Relaxed surfaces of Y2Co3Ru3B4 (P2/m)

Miller indices refer to the conventional cell with roughly a = 5.2 Å, b = 3.0 Å, c = 9.3 Å, beta = 91.4°. A slab's termination, or an adsorbate's site, needn't be the most stable one. Unless it was free, the lattice is the bulk crystal's, which may come from another functional.

A (001) slab (4 B, 3 Co, 3 Ru and 2 Y atoms, net moment 0.4 μB), relaxed in RPBE with the first 6 atoms held:
12
Lattice="3.0398 0 0 0 5.1966 0 0 0 23.0803" pbc="T T F"
Ru 1.52 1.298 6.389
Y 0 3.895 6.671
B 0 1.297 7.839
Co 1.52 0 8.707
Co 1.52 2.598 8.707
B 0 3.896 9.396
Y 0 1.239 10.972
Ru 1.52 3.844 10.991
B 0 3.944 12.61
Ru 1.52 2.498 13.369
Co 1.52 5.062 13.439
B 0 1.111 13.65

A (001) slab with C added as an adsorbate (8 B, 1 C, 6 Co, 6 Ru and 4 Y atoms, net moment 0.8 μB), relaxed in RPBE with the first 12 atoms held:
25
Lattice="3.0398 5.1966 0 -3.0398 5.1966 0 0 0 23.0803" pbc="T T F"
B 0 1.144 6.899
B 0 6.341 6.899
Co -1.52 5.099 7.14
Co 1.52 5.099 7.14
Ru -1.52 7.728 7.188
Ru 1.52 7.728 7.188
B 0 3.963 7.965
B 0 9.16 7.965
Y 0 1.269 9.567
Ru -1.52 3.894 9.584
Ru 1.52 3.894 9.584
Y 0 6.466 9.567
B 0 3.942 11.182
B 0 9.172 11.175
Co -1.53 2.639 11.866
Co 1.53 2.639 11.866
Co -1.488 5.243 11.873
Co 1.488 5.243 11.873
B 0 1.323 12.587
B 0 6.572 12.645
Y 0 9.043 13.923
Y 0 4.093 14.006
Ru -1.64 6.564 14.198
Ru 1.64 6.564 14.198
C 0 1.766 15.389

A (001) slab with C added as an adsorbate (8 B, 1 C, 6 Co, 6 Ru and 4 Y atoms, net moment 0.8 μB), relaxed in RPBE with the first 12 atoms held:
25
Lattice="3.0398 5.1966 0 -3.0398 5.1966 0 0 0 23.0803" pbc="T T F"
B 0 1.144 6.899
B 0 6.341 6.899
Co -1.52 5.099 7.14
Co 1.52 5.099 7.14
Ru -1.52 7.728 7.188
Ru 1.52 7.728 7.188
B 0 3.963 7.965
B 0 9.16 7.965
Y 0 1.269 9.567
Ru -1.52 3.894 9.584
Ru 1.52 3.894 9.584
Y 0 6.466 9.567
B 0 3.936 11.175
B 0 9.157 11.183
Co -1.512 5.229 11.872
Co 1.512 5.229 11.872
Co -1.488 7.82 11.868
Co 1.488 7.82 11.868
B 0 1.371 12.585
B 0 6.507 12.645
Y 0 4.014 13.917
Y 0 8.957 14.019
Ru -1.641 6.496 14.198
Ru 1.641 6.496 14.198
C 0 0.875 15.384

A (001) slab with CH3 added as an adsorbate (8 B, 1 C, 6 Co, 3 H, 6 Ru and 4 Y atoms, net moment 0.7 μB), relaxed in RPBE with the first 12 atoms held:
28
Lattice="3.0398 5.1966 0 -3.0398 5.1966 0 0 0 23.0803" pbc="T T F"
B 0 1.144 6.899
B 0 6.341 6.899
Co -1.52 5.099 7.14
Co 1.52 5.099 7.14
Ru -1.52 7.728 7.188
Ru 1.52 7.728 7.188
B 0 3.963 7.965
B 0 9.16 7.965
Y 0 1.269 9.567
Ru -1.52 3.894 9.584
Ru 1.52 3.894 9.584
Y 0 6.466 9.567
B 0.001 3.944 11.171
B 0.005 9.181 11.198
Co -1.498 5.247 11.864
Co 1.504 5.251 11.856
Co -1.47 7.819 11.852
Co 1.488 7.811 11.863
B 0.002 1.389 12.633
B -0.008 6.57 12.798
Y 0.002 4.036 13.861
Y 0 8.992 13.975
Ru -1.707 6.475 14.195
Ru 1.635 6.502 14.199
C 0.129 0.853 15.997
H 2.017 6.28 16.081
H -2.849 5.071 16.514
H 0.523 1.574 16.733

A (001) slab with CH3 added as an adsorbate (8 B, 1 C, 6 Co, 3 H, 6 Ru and 4 Y atoms, net moment 0.6 μB), relaxed in RPBE with the first 12 atoms held:
28
Lattice="3.0398 5.1966 0 -3.0398 5.1966 0 0 0 23.0803" pbc="T T F"
B 0 1.144 6.899
B 0 6.341 6.899
Co -1.52 5.099 7.14
Co 1.52 5.099 7.14
Ru -1.52 7.728 7.188
Ru 1.52 7.728 7.188
B 0 3.963 7.965
B 0 9.16 7.965
Y 0 1.269 9.567
Ru -1.52 3.894 9.584
Ru 1.52 3.894 9.584
Y 0 6.466 9.567
B 0.001 3.945 11.183
B -0.001 9.141 11.183
Co -1.52 2.623 11.857
Co 1.52 2.63 11.857
Co 1.52 5.249 11.856
Co -1.52 5.252 11.866
B -0.018 1.31 12.731
B 0.018 6.506 12.731
Y -0.008 3.951 13.919
Y 0.008 9.148 13.919
Ru -1.52 6.565 14.165
Ru 1.52 6.624 14.197
C -1.52 2.674 16.046
H -0.639 3.259 16.396
H 0.639 8.455 16.396
H 1.52 6.985 16.712
